Relaxed surfaces of Rb2Cs2NaWSnO3F9 (R3m)

Miller indices refer to the conventional cell with roughly a = 6.2 Å, c = 30.2 Å. A slab's termination, or an adsorbate's site, needn't be the most stable one. Unless it was free, the lattice is the bulk crystal's, which may come from another functional.

A (0001) slab (2 Cs, 9 F, 1 Na, 3 O, 2 Rb, 1 Sn and 1 W atoms), relaxed in r2SCAN with the first 9 atoms held:
19
Lattice="6.1563 0 0 -3.0781 5.3315 0 0 0 24.6164" pbc="T T F"
F 0 1.952 11.196
F -1.388 4.356 11.196
F 1.388 4.356 11.196
Cs 3.078 1.777 11.263
Na 0 0 12.747
O 1.707 0.986 14.007
O 4.449 0.986 14.007
O 3.078 3.36 14.007
Rb 0 3.554 14.057
Cs 0 0 8.531
F -1.384 2.755 8.886
F 1.384 2.755 8.886
F 0 5.152 8.886
Sn 0 3.554 10.045
W 3.078 1.777 14.867
F 3.078 0.262 16.191
F 1.766 2.535 16.191
F 4.39 2.535 16.191
Rb 0 0 16.436

A (11-20) slab (8 Cs, 36 F, 4 Na, 12 O, 8 Rb, 4 Sn and 4 W atoms), relaxed in r2SCAN:
76
Lattice="10.663 0 0 3.5543 10.1802 0 0 0 28.4619" pbc="T T F"
F 11.437 6.537 8.177
F 13.16 8.828 8.31
O 1.076 1.248 8.366
F 2.57 3.584 8.756
Cs 5.333 8.668 9.081
Sn 12.369 7.534 9.549
Cs 9.147 5.419 9.59
F 3.379 6.494 9.611
Rb 9.151 1.113 9.707
O 3.494 1.204 9.684
W 1.885 2.013 9.715
F 10.744 8.734 9.7
F 10.917 3.307 9.95
Na 8.876 10.072 9.878
Rb 5.002 3.802 10.001
F 6.258 6.28 11.01
F 11.584 6.413 10.986
F 13.167 8.659 11.03
O 1.128 1.092 11.07
F 7.839 8.514 11.097
O 6.374 1.235 11.261
F 2.611 3.3 11.301
F 7.883 3.402 11.271
F 8.691 6.296 12.519
Sn 7.026 7.332 12.486
F 5.407 8.48 12.505
O 8.746 1.202 12.648
W 7.164 2.033 12.651
F 5.623 3.409 12.704
Na 3.615 10.077 12.655
Rb 3.577 1.185 12.763
Rb 10.751 3.515 12.767
Cs 3.402 5.671 12.766
Cs 10.666 8.592 12.774
F 7.941 3.422 13.922
F 6.221 6.264 13.923
F 7.813 8.54 13.877
O 6.374 1.177 14.006
O 1.042 1.177 14.456
F 2.609 3.422 14.54
F 11.552 6.264 14.539
F 13.145 8.54 14.585
Rb 8.909 1.185 15.699
Rb 5.419 3.515 15.695
Cs 8.733 5.671 15.696
Cs 5.335 8.592 15.688
O 3.414 1.202 15.814
W 1.833 2.033 15.811
F 10.955 3.409 15.758
Na 8.946 10.077 15.807
F 3.359 6.296 15.943
Sn 12.357 7.332 15.976
F 10.739 8.48 15.956
O 1.043 1.235 17.201
F 7.943 3.3 17.161
F 2.552 3.402 17.191
O 6.459 1.092 17.392
F 13.171 8.514 17.365
F 7.835 8.659 17.432
F 11.589 6.28 17.452
F 6.253 6.413 17.476
F 5.585 3.307 18.512
Rb 10.334 3.802 18.46
Na 3.544 10.072 18.584
W 7.217 2.013 18.746
Rb 3.819 1.113 18.755
O 8.826 1.204 18.778
F 5.413 8.734 18.762
Cs 3.815 5.419 18.872
F 8.71 6.494 18.851
Sn 7.038 7.534 18.913
Cs 10.664 8.668 19.381
F 7.902 3.584 19.706
O 6.407 1.248 20.096
F 7.829 8.828 20.152
F 6.106 6.537 20.285

A (10-14) slab (12 Cs, 54 F, 6 Na, 18 O, 12 Rb, 6 Sn and 6 W atoms), relaxed in r2SCAN with the first 44 atoms held:
114
Lattice="12.3125 0 0 0 12.4165 0 0 0 29.4938" pbc="T T F"
F 1.654 10.743 12.505
F 4.502 10.743 12.505
F 7.811 10.743 12.505
F 10.658 10.743 12.505
Na 3.078 3.019 12.561
Na 9.234 3.019 12.561
F 1.752 7.458 12.863
F 4.404 7.458 12.863
F 7.909 7.458 12.863
F 10.56 7.458 12.863
Rb 0 5.111 13.268
Rb 6.156 5.111 13.268
O 3.078 5.181 13.456
O 9.234 5.181 13.456
F 1.388 2.307 14.249
F 4.768 2.307 14.249
F 7.544 2.307 14.249
F 10.924 2.307 14.249
W 3.078 6.766 14.28
W 9.234 6.766 14.28
F 3.078 8.773 14.746
F 9.234 8.773 14.746
Rb 0 9.088 14.826
Rb 6.156 9.088 14.826
F 0 12.384 14.855
F 6.156 12.384 14.855
Cs 3.078 11.7 15.17
Cs 9.234 11.7 15.17
O 1.707 6.541 15.403
O 4.449 6.541 15.403
O 7.863 6.541 15.403
O 10.606 6.541 15.403
Sn 0 1.787 15.589
Sn 6.156 1.787 15.589
F 0 3.683 16.22
F 6.156 3.683 16.22
Cs 3.078 3.837 16.325
Cs 9.234 3.837 16.325
F 1.424 1.379 16.877
F 4.733 1.379 16.877
F 7.58 1.379 16.877
F 10.889 1.379 16.877
Na 0 6.071 16.933
Na 6.156 6.071 16.933
Na 0 0.01 8.7
F 1.324 4.545 8.652
F 10.991 4.546 8.652
F 4.82 4.792 8.711
F 7.491 4.793 8.712
Rb 3.232 2.464 8.824
Rb 9.081 2.466 8.824
O 6.156 2.442 9.032
O 0 2.166 9.065
F 4.407 11.595 9.849
F 7.905 11.591 9.848
W 0 3.738 9.932
F 1.606 11.56 9.874
F 10.707 11.557 9.873
W 6.156 3.936 9.967
Rb 3.068 6.024 10.534
Rb 9.244 6.024 10.539
F 3.028 9.246 10.513
F 9.284 9.244 10.513
F 0.001 5.745 10.556
F 6.154 5.924 10.641
Cs 6.157 8.764 10.709
Cs -0.001 8.635 10.805
O 1.362 3.467 11.068
O 10.951 3.468 11.068
O 4.781 3.604 11.089
O 7.53 3.605 11.089
Sn 3.071 11.093 11.176
Sn 9.242 11.092 11.176
Cs 6.157 0.801 11.728
F 3.039 0.589 11.799
F 9.273 0.588 11.796
Cs -0.001 0.796 11.98
F 1.371 10.425 17.22
F 4.786 10.422 17.226
F 7.451 10.44 17.227
F 11.02 10.444 17.22
Rb 3.08 8.111 17.556
Rb 9.233 8.118 17.703
O 0.023 8.191 17.963
O 6.133 8.188 17.97
F 7.828 5.18 18.676
F 10.645 5.18 18.676
F 1.697 5.406 18.703
F 4.458 5.406 18.703
W 0.014 9.824 18.697
W 6.143 9.822 18.703
Rb 3.082 12.004 18.763
F 0.051 11.868 18.993
F 6.108 11.867 18.997
Rb 9.232 11.854 18.951
F 9.237 2.825 19.339
F 3.077 3.034 19.368
Cs 0.021 2.379 19.481
Cs 6.136 2.381 19.473
O 1.393 9.661 19.837
O 4.764 9.661 19.842
O 7.515 9.661 19.79
O 10.954 9.663 19.784
Sn 9.236 4.69 20.013
Sn 3.078 4.904 20.048
F 9.235 6.576 20.588
F 3.077 6.8 20.711
Cs 6.347 6.97 20.927
Cs 12.123 6.973 20.924
Na 3.077 8.97 20.96
F 7.787 4.263 21.257
F 10.684 4.264 21.258
F 1.625 4.479 21.279
F 4.53 4.478 21.279

A (10-11) slab (8 Cs, 36 F, 4 Na, 12 O, 8 Rb, 4 Sn and 4 W atoms), relaxed in r2SCAN with the first 26 atoms held:
76
Lattice="10.7829 0 0 3.5148 11.8002 0 0 0 26.8841" pbc="T T F"
F 10.717 3.232 11.786
F 12.474 9.132 11.786
Cs 9.929 0.254 11.947
Cs 11.687 6.154 11.947
O 2.26 0.758 12.254
O 3.234 4.03 12.254
O 4.017 6.658 12.254
O 4.992 9.93 12.254
F 5.83 4.687 12.603
F 7.588 10.587 12.603
Rb 5.193 1.665 12.809
Rb 6.951 7.565 12.809
Na 1.719 2.7 13.442
Na 3.477 8.6 13.442
F 8.043 0.816 14.229
Cs 8.2 3.981 14.226
F 9.801 6.716 14.229
Cs 9.957 9.881 14.226
F 10.717 1.468 14.67
F 11.681 4.708 14.67
F 12.474 7.368 14.67
F 13.439 10.608 14.67
Rb 4.128 5.194 14.967
Rb 5.885 11.094 14.967
O 3.234 2.248 15.167
O 4.992 8.149 15.167
Na 10.627 0.045 8.608
F 8.159 3.933 8.825
F 9.944 9.944 8.828
Cs 6.364 1.321 9.067
Cs 8.234 7.175 9.072
F 10.055 1.964 9.366
F 10.826 4.602 9.409
F 11.814 7.925 9.408
F 12.609 10.557 9.365
Rb 2.319 2.672 9.929
O 3.324 5.432 9.905
Rb 4.018 8.289 9.918
O 5.014 11.354 9.901
Sn 9.393 3.626 10.309
Sn 11.15 9.524 10.309
F 4.079 0.213 10.384
F 5.086 3.455 10.412
F 5.884 6.117 10.406
F 6.819 9.398 10.379
F 8.097 2.492 11.256
W 4.306 5.142 11.34
F 8.854 5.243 11.292
F 9.809 8.47 11.291
W 6.05 11.044 11.338
F 10.68 11.183 11.256
F 5.007 0.257 15.442
F 7.564 8.846 15.445
F 5.827 2.842 15.465
F 6.833 6.234 15.466
Sn 9.329 0.432 15.681
Sn 11.065 6.34 15.674
W 4.317 1.911 16.56
F 9.795 5.181 16.625
W 6.081 7.839 16.561
F 10.646 8.015 16.621
F 8.947 2.074 16.672
F 11.625 11.055 16.666
F 10.754 0.004 17.048
F 12.44 5.932 17.027
Cs 1.022 3.076 17.368
Cs 2.699 8.661 17.371
O 3.271 0.785 17.497
O 4.119 3.401 17.473
O 5.098 6.703 17.474
O 5.821 9.355 17.497
F 5.933 1.358 17.602
F 7.731 7.416 17.608
Rb 8.816 10.215 17.592
Rb 6.836 4.397 17.682
Na 5.254 11.284 18.243
